Relaxed surfaces of Sc2Si2O7 (P-1)

Miller indices refer to the conventional cell with roughly a = 6.5 Å, b = 6.3 Å, c = 6.5 Å, alpha = 79.1°, beta = 99.0°, gamma = 116.8°. A slab's termination, or an adsorbate's site, needn't be the most stable one. Unless it was free, the lattice is the bulk crystal's, which may come from another functional.

A (010) slab with H2O added as an adsorbate (2 H, 29 O, 8 Sc and 8 Si atoms), relaxed in r2SCAN with the first 12 atoms held:
47
Lattice="6.4757 0 0 -0.8475 6.4681 0 0 0 26.3851" pbc="T T F"
O 2.27 3.048 6.413
O 1.593 6.301 7.121
O -0.258 4.004 7.314
O 4.196 5.684 7.337
Si 1.116 3.135 7.519
Sc 3.901 3.55 7.549
Sc -0.236 6.055 7.687
Si 3.819 0.159 7.849
O 4.281 1.678 7.963
O 0.605 1.711 8.234
O 2.043 3.859 8.683
O 2.795 6.21 9.509
O 4.498 3.915 9.787
O -0.311 6.029 9.81
Sc 0.388 1.641 10.23
O 2.419 1.947 10.532
Sc 2.557 4.156 10.526
Si 5.66 4.69 10.586
Si 3.549 0.825 10.724
O 0.444 3.709 10.983
O 5.017 1.286 11.225
O 2.105 6.224 11.866
O 4.943 5.175 12.006
O 2.895 3.63 12.638
O 0.955 1.199 12.953
Si 4.347 4.106 13.153
Si 2.217 0.202 13.301
Sc 5.385 0.789 13.388
O 5.446 2.962 13.358
Sc 1.009 3.361 13.558
O 0.906 5.328 14.044
O 3.391 1.023 14.063
O 4.254 5.198 14.352
O 5.724 1.088 15.333
O 0.886 3.119 15.52
O 3.673 3.294 16.014
Si 4.141 4.826 16.026
Sc 3.728 1.358 16.128
Si 0.396 1.749 16.294
O 1.724 0.839 16.483
O 2.948 5.79 16.537
Sc 0.962 5.056 16.578
O 5.511 5.129 16.726
O 5.972 2.023 17.628
H -0.133 2.754 18.172
O 1.145 4.092 18.264
H 1.936 4.007 18.8

A (010) slab with H2O added as an adsorbate (2 H, 29 O, 8 Sc and 8 Si atoms), relaxed in r2SCAN with the first 12 atoms held:
47
Lattice="6.4757 0 0 -0.8475 6.4681 0 0 0 26.3851" pbc="T T F"
O 2.27 3.048 6.413
O 1.593 6.301 7.121
O -0.258 4.004 7.314
O 4.196 5.684 7.337
Si 1.116 3.135 7.519
Sc 3.901 3.55 7.549
Sc -0.236 6.055 7.687
Si 3.819 0.159 7.849
O 4.281 1.678 7.963
O 0.605 1.711 8.234
O 2.043 3.859 8.683
O 2.795 6.21 9.509
O 4.502 3.929 9.795
O -0.299 6.034 9.814
Sc 0.409 1.647 10.232
O 2.437 1.952 10.523
Sc 2.561 4.161 10.524
Si 5.668 4.698 10.594
Si 3.564 0.831 10.718
O 0.454 3.719 10.986
O 5.037 1.297 11.196
O 2.147 6.242 11.89
O 4.954 5.185 12.019
O 2.894 3.631 12.628
O 0.997 1.216 12.931
Si 4.347 4.096 13.15
Si 2.266 0.247 13.327
Sc 5.375 0.77 13.341
O 5.458 2.965 13.341
Sc 1.018 3.334 13.566
O 3.443 1.039 14.1
O 0.941 5.369 14.093
O 4.231 5.163 14.365
O 5.847 1.037 15.212
O 0.875 3.157 15.525
O 3.613 3.291 16.048
Si 4.119 4.803 16.033
Sc 4.021 1.401 16.29
Si 0.386 1.76 16.295
Sc 0.921 5.227 16.334
O 1.747 0.894 16.539
O 2.945 5.781 16.576
O 5.512 5.119 16.709
O 5.777 1.992 17.46
H 0.223 3.421 18.196
O 0.95 4.097 18.246
H 1.731 3.655 18.59

A (010) slab with NH3 added as an adsorbate (3 H, 1 N, 28 O, 8 Sc and 8 Si atoms), relaxed in r2SCAN with the first 12 atoms held:
48
Lattice="6.4757 0 0 -0.8475 6.4681 0 0 0 26.3851" pbc="T T F"
O 2.27 3.048 6.413
O 1.593 6.301 7.121
O -0.258 4.004 7.314
O 4.196 5.684 7.337
Si 1.116 3.135 7.519
Sc 3.901 3.55 7.549
Sc -0.236 6.055 7.687
Si 3.819 0.159 7.849
O 4.281 1.678 7.963
O 0.605 1.711 8.234
O 2.043 3.859 8.683
O 2.795 6.21 9.509
O 4.514 3.93 9.805
O -0.289 6.026 9.815
Sc 0.411 1.629 10.244
O 2.447 1.964 10.531
Sc 2.575 4.172 10.513
Si 5.672 4.703 10.609
Si 3.574 0.836 10.721
O 0.458 3.721 11.017
O 5.049 1.276 11.199
O 2.111 6.241 11.864
O 4.969 5.192 12.038
O 2.884 3.676 12.622
O 0.988 1.245 12.896
Si 4.336 4.114 13.153
Si 2.236 0.25 13.289
O 5.407 2.944 13.309
Sc 0.964 3.383 13.407
Sc 5.437 0.816 13.468
O 0.869 5.392 14.047
O 3.427 1.003 14.083
O 4.262 5.138 14.414
O 5.823 1.127 15.347
O 0.808 3.148 15.319
O 3.61 3.221 16.08
Si 4.083 4.745 16.067
Sc 3.817 1.282 16.163
Sc 0.831 5.104 16.272
O 1.692 0.852 16.515
Si 0.447 1.951 16.466
O 2.859 5.689 16.56
O 5.445 5.028 16.826
O 5.546 1.745 17.543
H 2.142 3.219 17.677
N 1.128 3.28 17.674
H 5.491 2.401 18.241
H 0.843 3.273 18.648

A (010) slab with NH3 added as an adsorbate (3 H, 1 N, 28 O, 8 Sc and 8 Si atoms), relaxed in r2SCAN with the first 12 atoms held:
48
Lattice="6.4757 0 0 -0.8475 6.4681 0 0 0 26.3851" pbc="T T F"
O 2.27 3.048 6.413
O 1.593 6.301 7.121
O -0.258 4.004 7.314
O 4.196 5.684 7.337
Si 1.116 3.135 7.519
Sc 3.901 3.55 7.549
Sc -0.236 6.055 7.687
Si 3.819 0.159 7.849
O 4.281 1.678 7.963
O 0.605 1.711 8.234
O 2.043 3.859 8.683
O 2.795 6.21 9.509
O 4.493 3.925 9.791
O -0.307 6.034 9.811
Sc 0.4 1.649 10.228
O 2.43 1.947 10.532
Sc 2.553 4.153 10.53
Si 5.663 4.694 10.584
Si 3.558 0.826 10.72
O 0.448 3.712 10.963
O 5.028 1.297 11.204
O 2.14 6.229 11.887
O 4.952 5.179 12.011
O 2.899 3.626 12.652
O 0.997 1.205 12.945
Si 4.359 4.097 13.152
Si 2.265 0.229 13.324
Sc 5.375 0.773 13.342
O 5.479 2.972 13.347
Sc 1.038 3.306 13.631
O 3.433 1.029 14.1
O 0.943 5.351 14.095
O 4.261 5.179 14.359
O 5.846 1.054 15.211
O 0.845 3.17 15.607
O 3.608 3.298 16.002
Si 4.11 4.812 16.022
Sc 4.003 1.404 16.286
Si 0.343 1.756 16.342
Sc 0.894 5.25 16.334
O 2.925 5.788 16.544
O 1.714 0.903 16.594
O 5.481 5.13 16.746
O 5.697 1.923 17.482
H 0.306 3.533 18.393
N 1.022 4.267 18.417
H 1.905 3.859 18.7
H 0.743 4.932 19.129

A (010) slab (28 O, 8 Sc and 8 Si atoms), relaxed in r2SCAN with the first 12 atoms held:
44
Lattice="6.4757 0 0 -0.8475 6.4681 0 0 0 26.3851" pbc="T T F"
O 2.27 3.048 6.413
O 1.593 6.301 7.121
O -0.258 4.004 7.314
O 4.196 5.684 7.337
Si 1.116 3.135 7.519
Sc 3.901 3.55 7.549
Sc -0.236 6.055 7.687
Si 3.819 0.159 7.849
O 4.281 1.678 7.963
O 0.605 1.711 8.234
O 2.043 3.859 8.683
O 2.795 6.21 9.509
O 4.486 3.924 9.796
O -0.318 6.035 9.815
Sc 0.393 1.65 10.229
O 2.427 1.949 10.537
Sc 2.547 4.151 10.533
Si 5.655 4.694 10.59
Si 3.555 0.826 10.717
O 0.442 3.712 10.958
O 5.022 1.295 11.212
O 2.125 6.216 11.869
O 4.944 5.176 12.02
O 2.895 3.628 12.677
O 1 1.213 12.932
Si 4.361 4.097 13.171
Si 2.263 0.23 13.298
Sc 5.371 0.773 13.354
O 5.49 2.975 13.352
Sc 1.047 3.274 13.658
O 3.432 1 14.093
O 0.911 5.358 14.074
O 4.274 5.181 14.38
O 5.875 1.064 15.205
O 0.836 3.214 15.654
O 3.636 3.245 15.927
Si 4.098 4.765 16.039
Sc 0.829 5.337 16.2
Sc 4.017 1.374 16.338
Si 0.327 1.789 16.369
O 1.701 0.92 16.574
O 2.873 5.708 16.551
O 5.477 5.091 16.767
O 5.648 1.875 17.474
